Relaxed structures from a DFT study of a Ga dangling bond (backed by three N) near the interface of Si3N4 on the polar faces of GaN

They can include metastable forms and reference structures, such as a clean host or a free molecule. Learned potentials proposed many of the starting structures, and made any amorphous part.

A reaction's end (FGa75H22N146Si50), relaxed in r2SCAN:
294
Lattice="11.4786 0 0 -0.4415 11.4701 0 -0.2932 -0.2245 23.9293" pbc="T T T"
H 7.231 10.308 0.023
N 10.156 1.233 0.446
N 0.029 6.63 0.546
N 9.18 4.405 0.688
N 1.681 0.435 0.842
N 6.988 1.968 0.8
N 3.834 2.716 0.84
N 0.758 3.567 0.839
N 6.128 4.983 0.765
N 2.163 8.858 0.83
N 10.534 9.637 0.781
N 4.298 11.093 0.784
N 3.053 5.778 0.865
N 8.3 7.357 0.926
N 5.259 8.081 0.892
N 7.412 10.407 1.011
Ga 8.734 2.501 1.25
Ga 10.13 7.841 1.345
Ga 9.227 10.974 1.313
Ga 6.523 0.276 1.448
Ga 0.398 1.681 1.359
Ga 5.686 3.174 1.407
Ga 10.947 4.876 1.419
Ga 4.748 6.263 1.411
Ga 1.78 7.031 1.364
Ga 0.837 10.185 1.383
Ga 3.368 0.904 1.455
Ga 2.579 4.087 1.464
Ga 7.842 5.562 1.458
Ga 3.912 9.34 1.491
Ga 6.994 8.616 1.555
N 0.351 1.744 3.337
N 8.791 2.508 3.268
N 10.962 4.835 3.339
N 10.101 7.848 3.307
N 9.215 10.94 3.294
N 6.526 0.199 3.401
N 3.468 0.951 3.407
N 5.647 3.264 3.369
N 2.565 4.005 3.408
N 7.87 5.552 3.379
N 4.809 6.319 3.382
N 1.687 7.092 3.351
N 3.904 9.367 3.411
N 0.81 10.126 3.359
N 6.997 8.614 3.459
Ga 1.676 0.453 3.986
Ga 10.085 1.239 3.987
Ga 7.006 2 3.954
Ga 3.895 2.737 4.029
Ga 0.797 3.513 3.996
Ga 9.206 4.27 3.98
Ga 6.097 5.033 4.017
Ga 3.019 5.809 3.981
Ga -0.057 6.604 4.015
Ga 8.347 7.338 4.013
Ga 2.116 8.864 4.018
Ga 10.525 9.648 3.969
Ga 7.45 10.429 4
Ga 5.224 8.085 4.053
Ga 4.337 11.16 4.055
N 7 1.991 5.925
N 9.21 4.279 5.931
N 3.016 5.808 5.948
N 10.523 9.648 5.929
N 1.681 0.46 5.963
N 10.085 1.227 5.951
N 3.894 2.747 5.982
N 0.802 3.514 5.952
N 6.109 5.037 5.959
N -0.072 6.585 5.962
N 8.338 7.347 5.954
N 5.221 8.097 5.987
N 2.124 8.877 5.966
N 7.448 10.416 5.952
N 4.335 11.163 6.002
Ga 6.557 0.213 6.59
Ga 3.438 0.97 6.623
Ga 0.37 1.737 6.617
Ga 8.754 2.498 6.579
Ga 5.669 3.248 6.588
Ga 2.567 4.029 6.6
Ga 10.973 4.791 6.592
Ga 7.879 5.557 6.561
Ga 4.778 6.302 6.598
Ga 1.706 7.088 6.593
Ga 10.097 7.88 6.599
Ga 6.999 8.627 6.572
Ga 3.888 9.37 6.605
Ga 0.801 10.15 6.614
Ga 9.21 10.912 6.6
N 8.745 2.505 8.528
N 5.662 3.244 8.539
N 10.988 4.792 8.546
N 7.875 5.57 8.498
N 4.783 6.292 8.545
N 1.711 7.094 8.535
N 10.104 7.907 8.549
N 6.991 8.628 8.514
N 3.886 9.355 8.545
N 6.548 0.198 8.552
N 3.437 0.973 8.591
N 0.374 1.734 8.592
N 2.564 4.027 8.562
N 0.808 10.146 8.586
N 9.211 10.908 8.556
Ga 9.198 4.305 9.128
Ga -0.06 6.604 9.141
Ga 8.329 7.357 9.121
Ga 5.232 8.084 9.14
Ga 4.327 11.134 9.149
Ga 10.065 1.229 9.178
Ga 6.985 1.983 9.191
Ga 3.896 2.774 9.203
Ga 6.125 5.023 9.158
Ga 3.008 5.81 9.2
Ga 2.129 8.863 9.223
Ga 7.444 10.397 9.18
Ga 1.677 0.441 9.261
Ga 0.822 3.515 9.253
Ga 10.536 9.681 9.284
N 8.342 7.38 11.035
N 10.028 1.241 11.103
N 9.191 4.344 11.05
N 6.138 4.991 11.105
N 3.004 5.814 11.145
N -0.061 6.638 11.06
N 5.245 8.055 11.076
N 7.435 10.39 11.14
N 4.286 11.09 11.096
N 6.979 1.962 11.156
N 3.895 2.777 11.175
N 2.145 8.841 11.181
N 1.691 0.425 11.263
N 0.818 3.519 11.261
N 10.55 9.747 11.318
Ga 3.481 0.968 11.642
Ga 6.494 0.146 11.719
Ga 8.762 2.568 11.697
Ga 10.952 4.871 11.659
Ga 7.867 5.629 11.719
Ga 4.8 6.261 11.711
Ga 10.087 7.9 11.736
Ga 7 8.593 11.708
Ga 5.678 3.232 11.807
Ga 1.671 7.058 11.821
Ga 3.932 9.281 11.76
Ga 0.297 1.701 11.859
Ga 2.596 4.081 11.939
Ga 9.119 11.006 11.879
Ga 0.918 10.095 12.021
H 2.198 2.272 13.348
H -0.039 1.409 13.364
N 6.146 -0.092 13.535
F 4.023 1.166 13.545
N 8.947 2.954 13.547
N 10.793 5.205 13.589
N 8.086 5.781 13.632
N 5.032 6.117 13.601
N 10 7.825 13.633
N 6.992 8.29 13.596
H 1.874 1.689 13.677
N 1.401 7.135 13.742
N 4.06 8.688 13.746
N 2.964 4.332 13.812
N 9.042 -0.016 13.928
N 5.604 3.16 13.86
H -0.015 4.54 14.007
N 1.566 9.82 13.964
H 6.569 3.402 14.107
Si 9.148 4.574 14.083
H 4.27 9.627 14.122
Si 8.404 7.423 14.154
Si 5.504 7.622 14.199
Si -0.217 6.84 14.27
Si 4.581 4.66 14.358
Si 5.52 1.258 14.497
H 0.411 2.663 14.457
Si 2.388 8.338 14.487
H 9.349 10.97 14.474
Si 6.977 11.156 14.626
Si 8.816 1.71 14.704
N 0.548 3.4 15.15
N 7.232 1.354 15.241
Si 2.18 3.908 15.269
Si 0.887 10.585 15.267
N 1.512 0.792 15.524
N 9.2 4.328 15.749
N 10.664 10.63 15.692
N 3.359 2.726 15.85
N 4.657 0.425 15.922
N 10.084 1.832 15.911
N 5.697 7.645 15.91
N 8.472 7.851 15.862
N 6.606 10.166 15.946
N -0.384 6.786 16.02
N 4.714 4.824 16.092
Si 10.607 3.455 16.176
N 2.809 8.04 16.173
Si -0.12 0.795 16.288
Si 3.027 1.159 16.293
H 9.039 5.117 16.361
N 1.954 5.248 16.407
Si 7.044 8.58 16.453
Si 9.807 7.579 16.905
Si 4.38 7.919 16.908
N 1.289 10.018 16.907
Si 5.276 10.855 16.925
H 6.4 2.024 17.039
Si 4.54 3.326 16.974
Si 3.453 5.381 17.208
Si 0.501 5.745 17.159
Si -0.364 10.19 17.313
N 4.257 9.561 17.548
N 11.07 4.201 17.617
Si 2.518 9.161 17.611
N 5.697 2.342 17.713
H 6.81 6.039 17.844
N 2.591 1.34 17.938
N -0.15 0.309 18.012
N 10.304 8.906 17.953
N 9.397 6.427 18.094
N 4.065 6.688 18.106
N 6.863 0.11 18.182
N 3.503 3.988 18.2
N 7.092 8.752 18.166
H 2.046 0.6 18.352
H 8.746 2.128 18.645
N 0.605 6.738 18.596
Si 7.926 5.984 18.8
Si 2.671 2.723 18.939
Si 7.375 10.348 18.889
Si 5.922 1.266 19.149
N 9.638 2.196 19.128
Si 10.06 3.876 19.056
N 8.354 4.417 19.34
N 2.108 8.841 19.345
Si 10.359 0.676 19.428
Si 10.566 6.503 19.379
N 8.98 10.66 19.517
Si 6.502 8.114 19.729
Si 10.111 9.286 19.656
Si 4.277 6.268 19.83
Si 1.606 7.259 19.948
N 4.979 -0.07 19.956
N 1.293 3.019 19.965
N 3.802 2.298 20.134
N 10.926 4.967 20.081
N 5.428 4.895 20.173
N 2.565 5.85 20.277
N 7.499 6.849 20.257
N 9.9 7.76 20.327
N 4.894 7.914 20.282
N 6.639 9.744 20.326
N 6.396 2.467 20.369
Si 7.113 4.03 20.439
N 2.142 0.31 20.516
Si 1.123 4.644 20.615
N -0.027 9.88 20.61
Si 1.719 10.056 20.592
Si 3.776 0.735 20.799
Si 4.893 3.361 20.758
Si 4.782 9.731 20.808
N 10.988 0.93 21.142
Si 1.129 1.591 21.057
H -0.386 10.695 21.123
Si 8.694 7.364 21.478
H 0.167 8.226 21.529
N 0.707 7.361 21.57
N 3.139 9.869 21.684
Si 7.261 10.087 21.923
N 8.363 0.279 22.151
N 7.362 4.294 22.178
N 0.773 4.824 22.326
N 8.206 8.739 22.328
N 4.517 3.633 22.418
N 9.546 6.02 22.369
N 5.53 10.142 22.412
H 7.561 0.82 22.499
N 4.077 0.935 22.477
Si 9.802 1.255 22.502
N 1.673 2.296 22.541
N 10.119 3.03 22.524
H 5.497 6.119 22.566
Si -0.163 6.232 22.652
Si 8.967 4.391 22.84
Si 5.786 4.72 22.944
Si 3.426 2.402 23.047
Si 0.379 3.347 23.045
Si 4.05 10.823 22.963
H 1.928 8.631 23.738
H 10.169 9.396 23.689
H 7.952 7.287 23.844
H 5.003 7.912 23.801

A reaction's end (FGa75H20N146Si50), relaxed in r2SCAN:
292
Lattice="11.4786 0 0 -0.4415 11.4701 0 -0.2932 -0.2245 23.9293" pbc="T T T"
H 7.242 10.306 0.023
N 10.161 1.232 0.446
N 0.033 6.63 0.546
N 9.184 4.405 0.688
N 1.686 0.434 0.844
N 6.994 1.967 0.8
N 3.839 2.715 0.841
N 0.762 3.567 0.839
N 6.133 4.982 0.766
N 2.168 8.858 0.831
N 10.54 9.636 0.782
N 4.303 11.092 0.784
N 3.058 5.777 0.866
N 8.305 7.356 0.927
N 5.265 8.08 0.892
N 7.418 10.406 1.012
Ga 8.739 2.5 1.25
Ga 10.136 7.84 1.346
Ga 9.233 10.974 1.314
Ga 6.529 0.275 1.447
Ga 0.403 1.68 1.359
Ga 5.692 3.173 1.407
Ga 10.951 4.876 1.419
Ga 4.754 6.263 1.411
Ga 1.784 7.03 1.363
Ga 0.842 10.184 1.385
Ga 3.374 0.903 1.455
Ga 2.584 4.086 1.464
Ga 7.847 5.562 1.459
Ga 3.918 9.339 1.491
Ga 7 8.616 1.556
N 0.357 1.743 3.338
N 8.798 2.506 3.269
N 10.969 4.834 3.34
N 10.108 7.848 3.309
N 9.222 10.939 3.295
N 6.534 0.198 3.402
N 3.475 0.949 3.407
N 5.655 3.262 3.369
N 2.571 4.004 3.408
N 7.877 5.551 3.38
N 4.816 6.318 3.382
N 1.694 7.091 3.35
N 3.911 9.365 3.412
N 0.816 10.125 3.361
N 7.004 8.614 3.461
Ga 1.683 0.452 3.986
Ga 10.092 1.238 3.989
Ga 7.014 1.998 3.956
Ga 3.902 2.736 4.027
Ga 0.804 3.511 3.996
Ga 9.212 4.269 3.981
Ga 6.104 5.032 4.018
Ga 3.026 5.809 3.98
Ga -0.051 6.604 4.015
Ga 8.354 7.337 4.014
Ga 2.123 8.863 4.018
Ga 10.532 9.648 3.972
Ga 7.458 10.428 4.003
Ga 5.231 8.084 4.054
Ga 4.345 11.159 4.055
N 7.011 1.99 5.928
N 9.217 4.276 5.933
N 3.024 5.808 5.946
N 10.53 9.648 5.933
N 1.689 0.459 5.963
N 10.094 1.225 5.954
N 3.904 2.745 5.98
N 0.81 3.513 5.953
N 6.117 5.035 5.96
N -0.064 6.585 5.963
N 8.346 7.346 5.956
N 5.23 8.096 5.988
N 2.131 8.876 5.968
N 7.458 10.415 5.955
N 4.345 11.161 6.001
Ga 6.566 0.211 6.592
Ga 3.448 0.968 6.62
Ga 0.379 1.735 6.619
Ga 8.765 2.495 6.585
Ga 5.679 3.247 6.587
Ga 2.577 4.028 6.596
Ga 10.981 4.791 6.59
Ga 7.887 5.555 6.562
Ga 4.786 6.301 6.598
Ga 1.714 7.087 6.593
Ga 10.105 7.88 6.601
Ga 7.007 8.626 6.574
Ga 3.896 9.369 6.606
Ga 0.809 10.15 6.616
Ga 9.219 10.912 6.608
N 8.761 2.499 8.538
N 5.675 3.241 8.539
N 10.996 4.793 8.543
N 7.884 5.568 8.499
N 4.791 6.29 8.546
N 1.72 7.091 8.536
N 7 8.628 8.517
N 3.895 9.353 8.545
N 6.557 0.196 8.554
N 3.449 0.97 8.585
N 0.387 1.733 8.595
N 2.578 4.025 8.556
N 10.113 7.907 8.551
N 0.817 10.146 8.589
N 9.221 10.911 8.568
Ga 9.208 4.303 9.13
Ga -0.051 6.603 9.141
Ga 8.338 7.356 9.122
Ga 5.239 8.082 9.141
Ga 4.335 11.133 9.149
Ga 10.085 1.229 9.198
Ga 6.997 1.981 9.191
Ga 3.907 2.769 9.199
Ga 0.835 3.518 9.243
Ga 6.134 5.022 9.158
Ga 3.016 5.805 9.201
Ga 2.137 8.861 9.225
Ga 7.452 10.396 9.186
Ga 1.694 0.441 9.262
Ga 10.546 9.68 9.289
N 8.349 7.379 11.035
N 10.066 1.243 11.137
N 9.202 4.342 11.052
N 6.146 4.989 11.106
N 3.009 5.802 11.147
N -0.055 6.637 11.059
N 5.25 8.05 11.076
N 7.44 10.391 11.15
N 4.294 11.085 11.095
N 6.996 1.96 11.157
N 3.908 2.769 11.167
N 0.832 3.528 11.241
N 2.151 8.836 11.182
N 1.713 0.425 11.265
N 10.559 9.747 11.323
Ga 6.496 0.149 11.719
Ga 3.497 0.964 11.658
Ga 8.777 2.566 11.703
Ga 10.962 4.871 11.658
Ga 7.876 5.626 11.719
Ga 4.802 6.253 11.71
Ga 10.095 7.899 11.737
Ga 7.003 8.588 11.708
Ga 5.687 3.229 11.798
Ga 1.679 7.051 11.822
Ga 3.937 9.276 11.761
Ga 0.345 1.719 11.859
Ga 2.601 4.059 11.938
Ga 9.127 11.003 11.886
Ga 0.929 10.095 12.025
H 0.22 1.508 13.393
N 6.099 -0.063 13.533
F 3.898 1.209 13.565
N 8.951 2.95 13.551
N 10.798 5.199 13.589
N 8.086 5.775 13.632
N 5.009 6.102 13.604
N 9.999 7.819 13.632
N 6.984 8.274 13.593
N 1.403 7.129 13.741
N 4.059 8.68 13.745
N 2.95 4.269 13.806
N 9.017 -0.011 13.932
N 5.587 3.146 13.854
H -0.013 4.533 14.011
N 1.568 9.818 13.963
H 6.551 3.378 14.111
Si 9.152 4.57 14.083
H 4.271 9.618 14.123
Si 8.402 7.418 14.153
Si 5.497 7.606 14.199
Si -0.216 6.835 14.27
Si 4.563 4.64 14.355
Si 5.473 1.277 14.501
H 0.444 2.651 14.46
Si 2.386 8.336 14.487
H 9.313 10.965 14.485
Si 6.942 11.178 14.622
Si 8.801 1.714 14.714
N 7.21 1.367 15.242
N 0.547 3.392 15.157
Si 2.176 3.89 15.276
Si 0.891 10.597 15.259
N 1.508 0.803 15.516
N 9.201 4.326 15.75
N 10.665 10.632 15.682
N 4.64 0.424 15.922
N 10.078 1.829 15.91
N 3.362 2.725 15.866
N 5.694 7.641 15.909
N 8.469 7.854 15.859
N 6.587 10.168 15.932
N -0.386 6.783 16.018
N 4.71 4.819 16.088
Si 10.606 3.449 16.176
N 2.806 8.039 16.172
Si -0.12 0.796 16.283
Si 3.013 1.16 16.295
H 9.041 5.115 16.362
N 1.953 5.244 16.403
Si 7.038 8.585 16.444
Si 9.805 7.579 16.901
Si 4.376 7.918 16.907
N 1.289 10.023 16.9
Si 5.265 10.855 16.923
H 6.398 2.023 17.038
Si 4.54 3.327 16.984
Si 3.451 5.38 17.205
Si 0.5 5.742 17.157
Si -0.364 10.19 17.303
N 4.252 9.561 17.547
N 11.069 4.199 17.616
Si 2.514 9.162 17.607
N 5.697 2.341 17.716
H 6.809 6.037 17.842
N 2.583 1.341 17.942
N 10.305 8.907 17.946
N -0.152 0.307 18.007
N 9.396 6.428 18.091
N 4.064 6.686 18.104
N 6.86 0.108 18.177
N 3.503 3.993 18.206
N 7.09 8.755 18.158
H 2.03 0.606 18.355
H 8.747 2.128 18.643
N 0.605 6.737 18.593
Si 7.926 5.983 18.798
Si 2.669 2.725 18.941
Si 7.374 10.348 18.884
Si 5.923 1.264 19.149
N 9.639 2.195 19.128
Si 10.06 3.876 19.056
N 8.354 4.417 19.339
N 2.106 8.842 19.342
Si 10.359 0.675 19.424
Si 10.566 6.502 19.375
N 8.979 10.66 19.513
Si 10.112 9.287 19.65
Si 6.502 8.115 19.723
Si 4.276 6.267 19.828
Si 1.605 7.26 19.945
N 4.979 -0.07 19.956
N 1.291 3.02 19.967
N 3.8 2.299 20.137
N 10.925 4.968 20.081
N 5.429 4.895 20.174
N 2.565 5.851 20.277
N 7.499 6.851 20.253
N 9.901 7.761 20.323
N 4.894 7.913 20.277
N 6.64 9.744 20.322
N 6.397 2.466 20.369
Si 7.114 4.029 20.438
N 2.142 0.31 20.518
Si 1.123 4.646 20.616
N -0.028 9.88 20.606
Si 1.718 10.056 20.59
Si 3.776 0.735 20.799
Si 4.894 3.361 20.759
Si 4.782 9.73 20.806
N 10.988 0.929 21.14
Si 1.13 1.591 21.058
H -0.388 10.694 21.12
Si 8.695 7.365 21.474
H 0.165 8.227 21.526
N 0.706 7.362 21.568
N 3.139 9.868 21.683
Si 7.261 10.087 21.92
N 8.364 0.279 22.151
N 7.365 4.294 22.178
N 0.774 4.825 22.326
N 8.207 8.739 22.326
N 4.519 3.632 22.419
N 9.547 6.021 22.369
N 5.532 10.14 22.41
H 7.562 0.818 22.501
N 4.079 0.933 22.478
Si 9.803 1.254 22.5
N 1.675 2.296 22.542
N 10.121 3.029 22.524
H 5.499 6.118 22.567
Si -0.162 6.233 22.651
Si 8.97 4.392 22.839
Si 5.789 4.72 22.944
Si 3.429 2.401 23.047
Si 0.381 3.348 23.046
Si 4.052 10.822 22.961
H 1.933 8.632 23.738
H 10.175 9.396 23.69
H 7.958 7.287 23.845
H 5.01 7.912 23.802

A reaction's end (FGa75H22N146Si50), relaxed in HSE06:
294
Lattice="11.4786 0 0 -0.4415 11.4701 0 -0.2932 -0.2245 23.9293" pbc="T T T"
H 7.241 10.307 0.024
N 10.162 1.232 0.448
N 0.029 6.63 0.538
N 9.184 4.405 0.685
N 6.995 1.968 0.818
N 3.839 2.715 0.839
N 0.762 3.567 0.835
N 6.131 4.984 0.76
N 2.166 8.861 0.836
N 10.539 9.638 0.79
N 4.305 11.09 0.779
N 1.686 0.434 0.86
N 3.055 5.78 0.882
N 8.306 7.36 0.927
N 5.265 8.082 0.898
N 7.418 10.405 1.011
Ga 8.74 2.502 1.253
Ga 9.231 10.973 1.319
Ga 0.404 1.682 1.361
Ga 5.691 3.177 1.407
Ga 10.952 4.877 1.413
Ga 4.753 6.265 1.413
Ga 1.78 7.033 1.364
Ga 10.135 7.842 1.35
Ga 0.84 10.185 1.394
Ga 6.53 0.273 1.451
Ga 3.376 0.903 1.454
Ga 2.582 4.086 1.464
Ga 7.846 5.565 1.453
Ga 3.917 9.34 1.495
Ga 6.999 8.617 1.561
N 0.355 1.745 3.337
N 8.799 2.509 3.269
N 10.967 4.838 3.334
N 10.106 7.85 3.313
N 9.22 10.941 3.299
N 6.533 0.198 3.403
N 3.476 0.951 3.405
N 5.654 3.267 3.368
N 2.569 4.006 3.407
N 7.876 5.555 3.374
N 4.816 6.323 3.383
N 1.689 7.095 3.35
N 3.909 9.368 3.413
N 0.813 10.126 3.367
N 7.002 8.616 3.464
Ga 7.014 2 3.95
Ga 1.682 0.455 3.984
Ga 10.091 1.24 3.99
Ga 3.901 2.738 4.024
Ga 0.8 3.514 3.992
Ga 9.211 4.273 3.978
Ga 6.103 5.037 4.014
Ga 3.024 5.813 3.974
Ga -0.053 6.605 4.016
Ga 8.351 7.339 4.016
Ga 2.121 8.865 4.022
Ga 10.529 9.65 3.977
Ga 7.456 10.43 4.007
Ga 5.229 8.089 4.058
Ga 4.344 11.161 4.057
N 7.011 1.992 5.921
N 0.805 3.516 5.947
N 9.215 4.281 5.929
N 3.022 5.816 5.94
N 10.527 9.651 5.937
N 1.687 0.461 5.96
N 10.093 1.226 5.954
N 3.902 2.749 5.975
N 6.116 5.044 5.954
N -0.067 6.588 5.962
N 8.342 7.351 5.957
N 5.226 8.103 5.991
N 2.13 8.88 5.969
N 7.455 10.417 5.958
N 4.343 11.164 6.001
Ga 6.563 0.215 6.591
Ga 3.445 0.97 6.618
Ga 0.379 1.737 6.617
Ga 8.765 2.498 6.579
Ga 5.679 3.253 6.572
Ga 2.572 4.035 6.581
Ga 10.978 4.794 6.588
Ga 7.885 5.559 6.56
Ga 4.784 6.308 6.596
Ga 1.711 7.092 6.594
Ga 10.101 7.882 6.601
Ga 7.002 8.63 6.58
Ga 3.892 9.375 6.614
Ga 0.807 10.153 6.618
Ga 9.215 10.915 6.61
N 8.763 2.503 8.53
N 5.679 3.252 8.518
N 2.57 4.037 8.535
N 10.992 4.795 8.54
N 7.883 5.572 8.497
N 4.789 6.299 8.544
N 1.715 7.099 8.537
N 6.993 8.634 8.525
N 6.556 0.203 8.551
N 3.446 0.975 8.58
N 0.387 1.734 8.59
N 10.105 7.907 8.551
N 3.887 9.363 8.554
N 0.811 10.147 8.589
N 9.213 10.913 8.571
Ga 9.205 4.305 9.125
Ga 6.131 5.029 9.149
Ga -0.056 6.605 9.137
Ga 8.33 7.359 9.123
Ga 10.085 1.232 9.191
Ga 6.996 1.99 9.173
Ga 3.906 2.784 9.16
Ga 0.836 3.521 9.232
Ga 3.014 5.81 9.192
Ga 5.229 8.092 9.151
Ga 2.13 8.866 9.236
Ga 7.443 10.403 9.194
Ga 4.334 11.145 9.162
Ga 1.693 0.439 9.267
Ga 10.54 9.68 9.286
N 9.198 4.339 11.049
N 8.334 7.378 11.038
N 10.065 1.242 11.132
N 6.997 1.979 11.137
N 3.913 2.818 11.104
N 6.146 4.997 11.098
N 3.011 5.811 11.135
N -0.065 6.633 11.056
N 5.232 8.063 11.089
N 4.296 11.11 11.099
N 0.837 3.53 11.23
N 2.135 8.834 11.199
N 7.425 10.4 11.167
N 1.708 0.412 11.259
N 10.538 9.736 11.314
Ga 10.959 4.864 11.647
Ga 6.486 0.181 11.719
Ga 3.488 1.022 11.672
Ga 8.777 2.563 11.694
Ga 7.873 5.622 11.717
Ga 4.799 6.257 11.707
Ga 10.081 7.889 11.735
Ga 6.989 8.588 11.714
Ga 0.354 1.715 11.842
Ga 5.68 3.234 11.76
Ga 1.672 7.036 11.819
Ga 3.912 9.297 11.782
Ga 2.611 4.071 11.916
Ga 9.127 11.001 11.87
Ga 0.894 10.068 12.046
H 3.788 1.54 13.263
H 0.223 1.519 13.386
N 8.956 2.928 13.549
N 6.194 0.133 13.563
H 3.745 0.452 13.616
N 10.781 5.165 13.58
N 8.074 5.743 13.637
N 5.038 6.061 13.597
N 9.981 7.776 13.626
N 6.967 8.251 13.599
N 1.411 6.967 13.74
F 3.132 10.946 13.68
N 2.982 4.241 13.794
N 4.009 8.587 13.759
N 5.639 3.152 13.898
N 9.061 -0.009 13.951
H -0.022 4.507 13.993
N 1.256 9.543 14.013
H 6.601 3.46 14.078
Si 9.154 4.549 14.079
Si 8.387 7.387 14.153
Si 5.477 7.573 14.2
H 4.184 9.507 14.177
Si -0.23 6.795 14.258
Si 4.574 4.626 14.367
H 0.477 2.641 14.469
Si 2.312 8.225 14.498
H 9.352 10.967 14.511
Si 7.001 11.194 14.645
Si 5.743 1.415 14.657
Si 8.9 1.709 14.729
N 0.581 3.389 15.155
Si 2.196 3.908 15.268
Si 0.839 10.508 15.28
N 7.349 1.381 15.375
N 1.563 0.724 15.502
N 9.224 4.304 15.744
N 10.637 10.655 15.728
N 4.728 0.524 15.931
N 10.158 1.835 15.916
N 3.372 2.732 15.853
N 5.684 7.637 15.909
N 8.46 7.835 15.86
N 6.593 10.166 15.922
N -0.394 6.771 16.013
N 4.702 4.822 16.099
Si 10.645 3.459 16.174
N 2.783 8.006 16.189
Si -0.056 0.796 16.305
Si 3.049 1.162 16.279
H 9.049 5.086 16.36
N 1.954 5.246 16.405
Si 7.031 8.576 16.436
Si 9.801 7.567 16.899
Si 4.366 7.922 16.9
N 1.252 9.98 16.922
Si 5.284 10.868 16.92
Si 4.535 3.332 16.997
H 6.445 2.08 17.111
Si 3.445 5.387 17.211
Si 0.499 5.747 17.156
Si -0.389 10.193 17.336
N 4.228 9.581 17.496
N 11.082 4.209 17.619
Si 2.495 9.141 17.605
N 5.704 2.376 17.749
H 6.813 6.04 17.847
N 2.595 1.345 17.921
N -0.123 0.315 18.034
N 10.276 8.899 17.952
N 9.403 6.416 18.094
N 4.067 6.691 18.108
N 6.844 0.113 18.184
N 3.495 3.996 18.21
N 7.075 8.764 18.152
H 2.063 0.598 18.339
N 0.606 6.744 18.589
H 8.741 2.138 18.695
Si 7.931 5.981 18.802
Si 2.679 2.716 18.941
Si 7.368 10.355 18.883
N 9.656 2.204 19.128
Si 10.067 3.885 19.053
Si 5.901 1.272 19.165
N 8.36 4.418 19.347
N 2.119 8.834 19.347
Si 10.37 0.681 19.434
Si 10.571 6.505 19.377
N 8.979 10.669 19.505
Si 6.502 8.117 19.717
Si 10.102 9.285 19.652
Si 4.279 6.268 19.826
Si 1.606 7.255 19.943
N 4.981 -0.082 19.959
N 1.311 3.019 19.973
N 3.831 2.275 20.114
N 10.938 4.971 20.078
N 5.43 4.892 20.181
N 7.499 6.852 20.249
N 2.566 5.851 20.274
N 9.898 7.76 20.327
N 4.897 7.917 20.274
N 6.644 9.743 20.32
N 6.405 2.467 20.383
Si 7.114 4.036 20.443
N 2.143 0.309 20.508
Si 1.132 4.649 20.614
N -0.025 9.879 20.593
Si 1.721 10.052 20.581
Si 3.776 0.718 20.804
Si 4.901 3.352 20.761
Si 4.786 9.729 20.807
N 10.995 0.927 21.149
Si 1.136 1.591 21.058
H -0.38 10.695 21.104
Si 8.691 7.36 21.473
H 0.154 8.214 21.503
N 0.699 7.353 21.553
N 3.144 9.881 21.675
Si 7.266 10.082 21.918
N 8.375 0.268 22.157
N 7.364 4.299 22.179
N 0.775 4.821 22.323
N 8.202 8.731 22.325
N 4.515 3.626 22.415
N 9.545 6.016 22.363
N 5.535 10.14 22.404
H 7.57 0.813 22.482
N 4.076 0.932 22.478
Si 9.81 1.25 22.511
N 1.677 2.295 22.541
N 10.121 3.025 22.527
H 5.485 6.113 22.561
Si -0.167 6.226 22.643
Si 8.97 4.389 22.84
Si 5.785 4.717 22.938
Si 3.427 2.399 23.047
Si 0.379 3.345 23.043
Si 4.057 10.823 22.959
H 1.93 8.639 23.746
H 10.177 9.397 23.701
H 7.963 7.299 23.848
H 5.012 7.914 23.81
